Relaxed structures from a DFT study of WCl5 adsorbed on amorphous HfO2 with 6.7 OH per nm²

They can include metastable forms and reference structures, such as a clean host or a free molecule. Learned potentials proposed many of the starting structures, and made any amorphous part.

A slab (Cl5H14Hf28O63W, net moment 1 μB), relaxed in r2SCAN+rVV10 with the first 49 atoms held:
111
Lattice="11.0452 0 0 -0.3012 10.8186 0 0 0 34" pbc="T T F"
H 3.936 6.808 5
O 4.146 7.473 5.655
H 0.503 1.544 6.021
H 2.618 3.776 6.006
O 1.034 0.885 6.479
O 1.971 3.436 6.627
H 6.892 8.544 6.691
O 1.544 9.102 6.869
O 9.528 8.735 7.066
Hf 3.057 7.979 7.209
H 4.377 10.627 7.22
O 2.018 6.307 7.3
O 4.565 9.685 7.311
O 6.901 8.257 7.61
Hf -0.088 9.996 7.559
O 10.165 4.413 7.75
Hf 2.333 1.742 7.914
O 4.261 1.958 7.916
Hf 1.026 4.792 7.981
H 6.879 6.044 7.958
O 9.872 0.572 8.287
O 6.962 5.309 8.578
O 7.571 2.533 8.751
Hf 8.725 8.243 8.782
O 1.72 0.124 8.932
Hf 5.617 9.168 9.042
O 1.548 3.061 9.13
Hf 8.717 4.309 9.109
O 3.958 7.954 9.117
Hf 5.618 2.347 9.356
O 9.403 6.454 9.389
O 10.53 9.066 9.431
O 5.564 0.263 9.567
Hf 8.797 1.012 9.78
O 7.66 9.826 9.836
O 0.983 5.385 9.872
O 5.046 4.194 9.951
O 6.887 7.56 9.973
O 9.74 2.813 10.215
Hf 6.206 5.764 10.69
O 1.466 8.172 10.661
Hf 0.733 10.249 10.7
Hf -0.152 6.857 10.828
Hf 0.517 3.438 10.92
O 7.726 4.499 10.956
O 4.279 2.079 11.061
O 6.846 1.814 11.203
Hf 3.387 7.977 11.179
O 5.192 9.052 11.168
O 9.988 0.18 11.236
O 1.014 1.499 11.353
O 4.187 6.138 11.358
O 10.275 5.05 11.596
O 2.805 10.186 11.57
Hf 5.177 0.303 11.667
Hf 7.394 8.705 11.748
Hf 4.023 3.947 11.796
O 9.419 8.126 11.822
O 2.05 4.066 12.146
O 6.842 6.864 12.421
O 6.722 10.449 12.533
Hf 7.413 3.15 12.603
O 5.771 4.361 12.63
O 0.453 9.92 12.728
O 0.414 6.846 12.91
Hf 10.765 1.079 12.974
O 8.825 1.776 13.244
O -0.066 3.162 13.175
O 2.997 8.11 13.261
O 4.461 0.141 13.567
Hf 10.261 5.133 13.582
O 3.803 2.779 13.651
Hf 2.262 10.093 13.745
O 8.276 4.739 13.826
H 5.567 5.371 13.821
Hf 10.169 8.63 13.766
O 7.909 8.698 13.932
O 6.453 1.813 14.049
O 1.514 1.261 14.088
Hf 1.863 3.337 14.074
Hf 7.893 0.219 14.213
O 3.199 5.242 14.179
Hf 7.557 6.676 14.312
O 9.589 10.53 14.312
Hf 1.876 6.832 14.38
O 9.571 6.835 14.617
O 5.682 5.881 14.694
O 0.775 4.982 14.837
O 0.971 8.641 14.865
Hf 4.668 1.613 14.978
O 3.035 10.785 15.629
O 6.298 10.427 15.82
O 5.504 3.423 15.883
H 6.468 3.438 15.908
Hf 4.252 5.054 15.882
O 2.951 3.229 16.034
O 2.813 6.632 16.275
H 2.514 10.791 16.436
Cl 8.414 1.66 16.513
O 7.344 6.79 16.454
H 2.526 2.974 16.86
H 6.526 6.445 16.945
H 2.798 7.264 16.997
H 7.812 7.458 16.992
O 5.17 5.847 17.492
Cl 8.675 9.319 17.485
W 6.724 10.651 17.549
Cl 5.033 1.231 17.732
H 4.933 6.571 18.077
Cl 5.505 8.929 18.509
Cl 7.694 0.793 19.535

A slab (Cl5H14Hf28O63W, net moment 1 μB), relaxed in r2SCAN+rVV10 with the first 49 atoms held:
111
Lattice="11.0452 0 0 -0.3012 10.8186 0 0 0 34" pbc="T T F"
H 3.936 6.808 5
O 4.146 7.473 5.655
H 0.503 1.544 6.021
H 2.618 3.776 6.006
O 1.034 0.885 6.479
O 1.971 3.436 6.627
H 6.892 8.544 6.691
O 1.544 9.102 6.869
O 9.528 8.735 7.066
Hf 3.057 7.979 7.209
H 4.377 10.627 7.22
O 2.018 6.307 7.3
O 4.565 9.685 7.311
O 6.901 8.257 7.61
Hf -0.088 9.996 7.559
O 10.165 4.413 7.75
Hf 2.333 1.742 7.914
O 4.261 1.958 7.916
Hf 1.026 4.792 7.981
H 6.879 6.044 7.958
O 9.872 0.572 8.287
O 6.962 5.309 8.578
O 7.571 2.533 8.751
Hf 8.725 8.243 8.782
O 1.72 0.124 8.932
Hf 5.617 9.168 9.042
O 1.548 3.061 9.13
Hf 8.717 4.309 9.109
O 3.958 7.954 9.117
Hf 5.618 2.347 9.356
O 9.403 6.454 9.389
O 10.53 9.066 9.431
O 5.564 0.263 9.567
Hf 8.797 1.012 9.78
O 7.66 9.826 9.836
O 0.983 5.385 9.872
O 5.046 4.194 9.951
O 6.887 7.56 9.973
O 9.74 2.813 10.215
Hf 6.206 5.764 10.69
O 1.466 8.172 10.661
Hf 0.733 10.249 10.7
Hf -0.152 6.857 10.828
Hf 0.517 3.438 10.92
O 7.726 4.499 10.956
O 4.279 2.079 11.061
O 6.846 1.814 11.203
Hf 3.387 7.977 11.179
O 5.192 9.052 11.168
O 9.986 0.179 11.236
O 1.011 1.498 11.352
O 4.187 6.137 11.356
O 10.279 5.051 11.602
O 2.802 10.184 11.568
Hf 5.183 0.306 11.667
Hf 7.396 8.709 11.749
Hf 4.024 3.947 11.799
O 9.419 8.122 11.825
O 2.053 4.047 12.14
O 6.838 6.869 12.424
O 6.725 10.453 12.534
Hf 7.425 3.147 12.6
O 5.778 4.361 12.625
O 0.45 9.916 12.728
O 0.416 6.847 12.918
Hf 10.767 1.077 12.975
O 8.829 1.773 13.241
O -0.065 3.162 13.181
O 2.998 8.106 13.259
O 4.462 0.126 13.562
Hf 10.265 5.137 13.589
O 3.816 2.773 13.667
Hf 2.26 10.087 13.742
O 8.28 4.739 13.826
H 5.622 5.281 13.795
Hf 10.168 8.628 13.771
O 7.906 8.706 13.932
O 6.449 1.821 14.021
O 1.519 1.256 14.083
Hf 1.865 3.331 14.07
O 3.199 5.23 14.14
Hf 7.893 0.227 14.216
Hf 7.547 6.681 14.312
O 9.59 10.532 14.315
Hf 1.89 6.833 14.39
O 9.56 6.835 14.626
O 5.714 5.801 14.681
O 0.785 4.984 14.845
O 0.971 8.637 14.865
Hf 4.679 1.582 14.98
O 3.037 10.766 15.625
Hf 4.262 5 15.84
O 6.244 10.518 15.814
O 5.519 3.368 15.921
H 6.483 3.39 15.883
O 2.948 3.217 16.03
O 2.924 6.639 16.237
O 7.21 6.963 16.421
H 2.526 10.761 16.438
Cl 8.386 1.733 16.49
H 2.52 2.979 16.859
H 6.392 6.624 16.915
H 7.666 7.655 16.942
H 3.027 7.211 17.003
Cl 8.658 9.416 17.439
O 5.148 5.811 17.496
W 6.683 10.711 17.551
Cl 4.953 1.227 17.783
H 5.583 5.232 18.13
Cl 5.543 8.954 18.483
Cl 7.677 0.869 19.521
